Relaxed structures: R3m MoS2(0001) on Pnma MoO3(100)

5 cells of MoS2(0001) on 3 of MoO3(100), with [10-10] along [011]; the film is strained by +2.8% and −4.0% in the plane and +0.9% along its normal. The learned potential PET-MAD placed the film on the substrate, for up to three pairs of terminations. DFT then relaxed up to 6 Å on each side of the interface, with the rest of the substrate held and the rest of the film rigid, and the same atoms of each slab alone.

The interface (38 Mo, 54 O and 40 S atoms), relaxed in r2SCAN+rVV10:
132
Lattice="3.6869 3.9015 0 -7.3737 3.9015 0 0 0 57.6" pbc="T T F"
O -6.455 4.014 6.662
O -2.768 4.014 6.662
O 0.919 4.014 6.662
Mo -6.454 4.184 8.318
Mo -2.767 4.184 8.318
Mo 0.919 4.184 8.318
O -2.769 2.015 8.535
O 0.918 2.015 8.535
O -2.769 5.917 8.535
O -4.612 3.886 8.859
O -0.925 3.886 8.859
O 2.762 3.886 8.859
O -6.456 3.903 10.696
O -2.769 3.903 10.696
O 0.917 3.903 10.696
O -0.927 1.88 10.996
O -4.614 5.781 10.996
O -0.927 5.781 10.996
Mo -4.61 3.609 11.224
Mo -0.923 3.609 11.224
Mo 2.764 3.609 11.224
O -4.609 3.767 12.889
O -0.922 3.767 12.889
O 2.765 3.767 12.889
O -2.765 1.817 13.483
O 0.922 1.817 13.483
O -2.765 5.718 13.483
Mo -2.765 1.651 15.149
Mo 0.922 1.651 15.149
Mo -2.765 5.553 15.149
O -6.452 3.819 15.372
O -2.765 3.819 15.372
O 0.922 3.819 15.372
O -0.922 1.95 15.68
O -4.609 5.852 15.68
O -0.922 5.852 15.68
O -2.765 1.951 17.5
O 0.922 1.951 17.5
O -2.765 5.853 17.5
O -4.609 3.984 17.808
O -0.922 3.984 17.808
O 2.765 3.984 17.808
Mo -0.922 2.25 18.031
Mo -4.609 6.152 18.031
Mo -0.922 6.152 18.031
O -0.922 2.085 19.697
O -4.609 5.986 19.697
O -0.922 5.986 19.697
O -6.452 4.035 20.292
O -2.765 4.035 20.292
O 0.922 4.035 20.292
Mo -6.453 4.199 21.954
Mo -2.766 4.199 21.954
Mo 0.922 4.2 21.953
O -2.763 2.028 22.18
O 0.921 2.028 22.181
O -2.769 5.929 22.18
O -4.61 3.9 22.487
O -0.922 3.904 22.484
O 2.765 3.906 22.485
O -6.452 3.896 24.32
O -2.762 3.892 24.297
O 0.919 3.894 24.307
O -0.921 1.866 24.627
O -4.608 5.774 24.607
O -0.92 5.775 24.644
Mo -4.605 3.616 24.839
Mo -0.923 3.607 24.838
Mo 2.763 3.609 24.84
O 2.742 3.741 26.505
O -4.575 3.816 26.498
O -0.936 3.765 26.501
S -0.295 1.173 29.294
S -2.515 3.503 29.289
S 0.446 4.288 29.293
S -4.725 5.845 29.289
S -1.779 6.62 29.289
Mo -4.237 4.042 30.846
Mo -1.285 4.822 30.847
Mo -3.498 7.165 30.848
Mo -2.021 1.705 30.852
Mo 0.93 2.486 30.853
S -0.297 1.164 32.407
S -2.513 3.506 32.404
S 0.438 4.287 32.407
S -4.721 5.844 32.405
S -1.775 6.624 32.402
S -3.724 2.11 35.476
S -0.775 2.89 35.476
S 2.175 3.67 35.476
S -5.937 4.451 35.476
S -2.987 5.231 35.476
Mo -0.286 1.087 37.036
Mo -2.498 3.428 37.036
Mo 0.452 4.209 37.036
Mo -4.71 5.769 37.036
Mo -1.76 6.55 37.036
S -3.723 2.112 38.596
S -0.774 2.893 38.596
S 2.176 3.673 38.596
S -5.935 4.453 38.596
S -2.986 5.234 38.596
S -2.004 1.589 41.732
S 0.946 2.37 41.732
S -4.216 3.93 41.732
S -1.267 4.711 41.732
S -3.479 7.052 41.732
Mo -3.727 2.128 43.291
Mo -0.777 2.908 43.291
Mo 2.172 3.688 43.291
Mo -5.939 4.469 43.291
Mo -2.989 5.249 43.291
S -2.003 1.592 44.851
S 0.947 2.372 44.851
S -4.215 3.933 44.851
S -1.265 4.713 44.851
S -3.477 7.054 44.851
S -0.286 1.009 47.891
S -2.498 3.349 47.891
S 0.451 4.13 47.891
S -4.711 5.69 47.891
S -1.761 6.471 47.891
Mo -2.01 1.546 49.449
Mo 0.94 2.326 49.449
Mo -4.222 3.886 49.449
Mo -1.272 4.667 49.449
Mo -3.484 7.008 49.449
S -0.285 1.01 51.009
S -2.498 3.351 51.009
S 0.452 4.131 51.009
S -4.71 5.692 51.009
S -1.76 6.472 51.009

The strained slab of R3m MoS2(0001) alone (20 Mo and 40 S atoms), relaxed in r2SCAN+rVV10:
60
Lattice="3.6869 3.9015 0 -7.3737 3.9015 0 0 0 35.84" pbc="T T F"
S -0.285 1.131 7.071
S -2.497 3.471 7.071
S 0.453 4.251 7.071
S -4.709 5.812 7.07
S -1.76 6.592 7.071
Mo -2.009 1.665 8.63
Mo 0.94 2.446 8.631
Mo -4.221 4.006 8.63
Mo -1.272 4.787 8.63
Mo -3.484 7.127 8.63
S -0.286 1.128 10.189
S -2.498 3.469 10.189
S 0.452 4.25 10.189
S -4.71 5.81 10.189
S -1.76 6.591 10.189
S -3.729 2.114 13.236
S -0.779 2.894 13.236
S 2.17 3.675 13.236
S -5.941 4.455 13.236
S -2.991 5.235 13.236
Mo -0.29 1.092 14.796
Mo -2.502 3.433 14.796
Mo 0.447 4.213 14.796
Mo -4.714 5.774 14.796
Mo -1.765 6.554 14.796
S -3.728 2.117 16.356
S -0.778 2.897 16.356
S 2.171 3.677 16.356
S -5.94 4.458 16.356
S -2.99 5.238 16.356
S -2.008 1.594 19.492
S 0.941 2.374 19.492
S -4.221 3.935 19.492
S -1.271 4.715 19.492
S -3.483 7.056 19.492
Mo -3.731 2.132 21.052
Mo -0.782 2.913 21.052
Mo 2.168 3.693 21.052
Mo -5.943 4.473 21.052
Mo -2.994 5.253 21.052
S -2.007 1.597 22.611
S 0.942 2.377 22.611
S -4.219 3.937 22.611
S -1.27 4.718 22.611
S -3.482 7.059 22.611
S -0.291 1.013 25.651
S -2.503 3.354 25.651
S 0.447 4.134 25.651
S -4.715 5.695 25.651
S -1.766 6.475 25.651
Mo -2.014 1.55 27.209
Mo 0.935 2.33 27.209
Mo -4.226 3.891 27.209
Mo -1.277 4.671 27.209
Mo -3.489 7.012 27.209
S -0.29 1.015 28.77
S -2.502 3.356 28.77
S 0.448 4.136 28.77
S -4.714 5.696 28.77
S -1.764 6.477 28.77
